Relaxed structures: Fm-3m Co2MnSi(110) on Pm-3m LaMg(110)

3 cells of Co2MnSi(110) on 3 of LaMg(110), with [1-1-2] along [1-11]; the film is strained by +0.6% and +0.6% in the plane and −0.6% along its normal. The learned potential PET-MAD placed the film on the substrate, for up to three pairs of terminations. DFT then relaxed up to 6 Å on each side of the interface, with the rest of the substrate held and the rest of the film rigid, and the same atoms of each slab alone.

The interface (36 Co, 15 La, 15 Mg, 18 Mn and 18 Si atoms), relaxed in r2SCAN+rVV10:
102
Lattice="3.9634 5.6052 0 -7.9269 5.6052 0 0 0 38.4" pbc="T T F"
Mg -1.983 2.794 7.549
La -3.965 5.597 7.542
La -0.001 5.597 7.542
Mg -5.946 8.399 7.549
Mg -1.983 8.399 7.549
La -3.965 11.202 7.542
Mg -5.942 5.608 10.226
Mg -1.978 5.608 10.226
Mg 1.985 5.608 10.226
La -3.965 2.804 10.258
La -0.001 2.804 10.258
La -3.965 8.409 10.258
La 0 0 13.04
Mg -1.982 2.803 13.04
Mg 1.982 2.803 13.04
La -3.963 5.605 13.04
La 0 5.605 13.04
Mg -1.982 8.408 13.04
La -3.929 2.821 15.834
La -0.03 2.783 15.841
Mg -5.946 5.601 15.821
Mg -1.97 5.638 15.878
Mg 1.971 5.571 15.881
La -3.963 8.404 15.851
Mg 1.885 2.946 18.701
La -0.004 5.63 18.717
Mg -1.873 8.333 18.699
Mg -1.993 2.833 18.822
La -4.017 5.763 18.75
La -3.913 11.126 18.754
Mn 1.324 1.919 21.131
Co -3.318 2.387 21.104
Co -0.681 3.305 21.105
Mn -5.322 3.774 21.132
Co 2.034 4.29 21.113
Co -2.067 7.006 21.114
Co -7.316 5.19 21.247
Co -4.61 6.105 21.242
Si -3.981 8.449 21.172
Si -1.387 0.996 21.26
Si -2.611 4.694 21.265
Mn -0.017 5.649 21.295
Co -0.003 1.445 23.143
Mn -1.999 2.845 23.12
Si 0.659 3.764 23.107
Co -3.994 4.245 23.144
Si -0.693 7.531 23.107
Co -5.298 7.986 23.143
Co -2.663 8.914 23.143
Mn 3.273 4.707 23.16
Co -1.338 5.175 23.178
Si -5.962 5.648 23.159
Co 1.304 6.12 23.178
Mn -3.308 6.587 23.159
Si -1.334 0.983 25.119
Mn 1.305 1.913 25.112
Co -3.322 2.374 25.096
Co -0.674 3.313 25.096
Mn -5.303 3.775 25.112
Co 1.961 4.241 25.109
Si -2.663 4.705 25.119
Co -7.282 5.183 25.109
Mn -0.017 5.647 25.128
Co -4.642 6.11 25.109
Co -1.995 7.051 25.109
Si -3.98 8.449 25.112
Co -0.015 1.439 27.074
Mn -1.997 2.841 27.074
Si 0.645 3.775 27.074
Co -3.979 4.242 27.074
Mn 3.288 4.709 27.074
Co -1.336 5.176 27.074
Si -5.961 5.643 27.074
Co 1.306 6.11 27.074
Mn -3.318 6.577 27.074
Si -0.676 7.511 27.074
Co -5.3 7.979 27.074
Co -2.658 8.913 27.074
Si -1.337 0.972 29.032
Mn 1.306 1.906 29.032
Co -3.318 2.373 29.032
Co -0.676 3.308 29.032
Mn -5.3 3.775 29.032
Co 1.966 4.242 29.032
Si -2.658 4.709 29.032
Co -7.282 5.176 29.032
Mn -0.015 5.643 29.032
Co -4.639 6.11 29.032
Co -1.997 7.044 29.032
Si -3.979 8.446 29.032
Co -0.015 1.439 30.99
Mn -1.997 2.841 30.99
Si 0.645 3.775 30.99
Co -3.979 4.242 30.99
Mn 3.288 4.709 30.99
Co -1.336 5.176 30.99
Si -5.961 5.643 30.99
Co 1.306 6.11 30.99
Mn -3.318 6.577 30.99
Si -0.676 7.511 30.99
Co -5.3 7.979 30.99
Co -2.658 8.913 30.99

The strained slab of Fm-3m Co2MnSi(110) alone (36 Co, 18 Mn and 18 Si atoms), relaxed in r2SCAN+rVV10:
72
Lattice="3.9634 5.6052 0 -7.9269 5.6052 0 0 0 23.04" pbc="T T F"
Mn 1.32 1.887 6.542
Mn -5.286 3.756 6.542
Mn -0.001 5.624 6.542
Co -3.233 2.38 6.622
Co -0.733 3.263 6.622
Co 2.052 4.248 6.622
Co -4.554 6.116 6.622
Co -2.054 7 6.622
Co -3.375 10.736 6.622
Si -1.322 0.953 6.697
Si -2.643 4.69 6.697
Si -3.964 8.426 6.697
Si 0.66 3.755 8.529
Si -5.946 5.624 8.529
Si -0.661 7.492 8.529
Co 0.012 1.424 8.584
Mn -1.983 2.821 8.59
Co -3.977 4.218 8.584
Mn 3.302 4.69 8.59
Co -1.309 5.161 8.584
Co 1.308 6.087 8.584
Mn -3.304 6.558 8.59
Co -5.298 7.955 8.584
Co -2.631 8.898 8.584
Si -1.322 0.953 10.534
Mn 1.32 1.887 10.545
Co -3.31 2.35 10.536
Co -0.655 3.292 10.536
Mn -5.286 3.755 10.545
Co 1.974 4.219 10.536
Si -2.643 4.69 10.534
Co -7.261 5.161 10.536
Mn -0.001 5.624 10.545
Co -4.631 6.087 10.536
Co -1.976 7.029 10.536
Si -3.964 8.426 10.534
Co -0.001 1.42 12.499
Mn -1.983 2.821 12.499
Si 0.66 3.755 12.499
Co -3.964 4.223 12.499
Mn 3.302 4.69 12.499
Co -1.322 5.157 12.499
Si -5.946 5.624 12.499
Co 1.32 6.091 12.499
Mn -3.304 6.558 12.499
Si -0.662 7.492 12.499
Co -5.286 7.959 12.499
Co -2.643 8.893 12.499
Si -1.322 0.953 14.457
Mn 1.32 1.887 14.457
Co -3.304 2.354 14.457
Co -0.662 3.288 14.457
Mn -5.286 3.755 14.457
Co 1.981 4.223 14.457
Si -2.643 4.69 14.457
Co -7.267 5.157 14.457
Mn -0.001 5.624 14.457
Co -4.625 6.091 14.457
Co -1.983 7.025 14.457
Si -3.964 8.426 14.457
Co -0.001 1.42 16.415
Mn -1.983 2.821 16.415
Si 0.66 3.755 16.415
Co -3.964 4.223 16.415
Mn 3.302 4.69 16.415
Co -1.322 5.157 16.415
Si -5.946 5.624 16.415
Co 1.32 6.091 16.415
Mn -3.304 6.558 16.415
Si -0.662 7.492 16.415
Co -5.286 7.959 16.415
Co -2.643 8.893 16.415
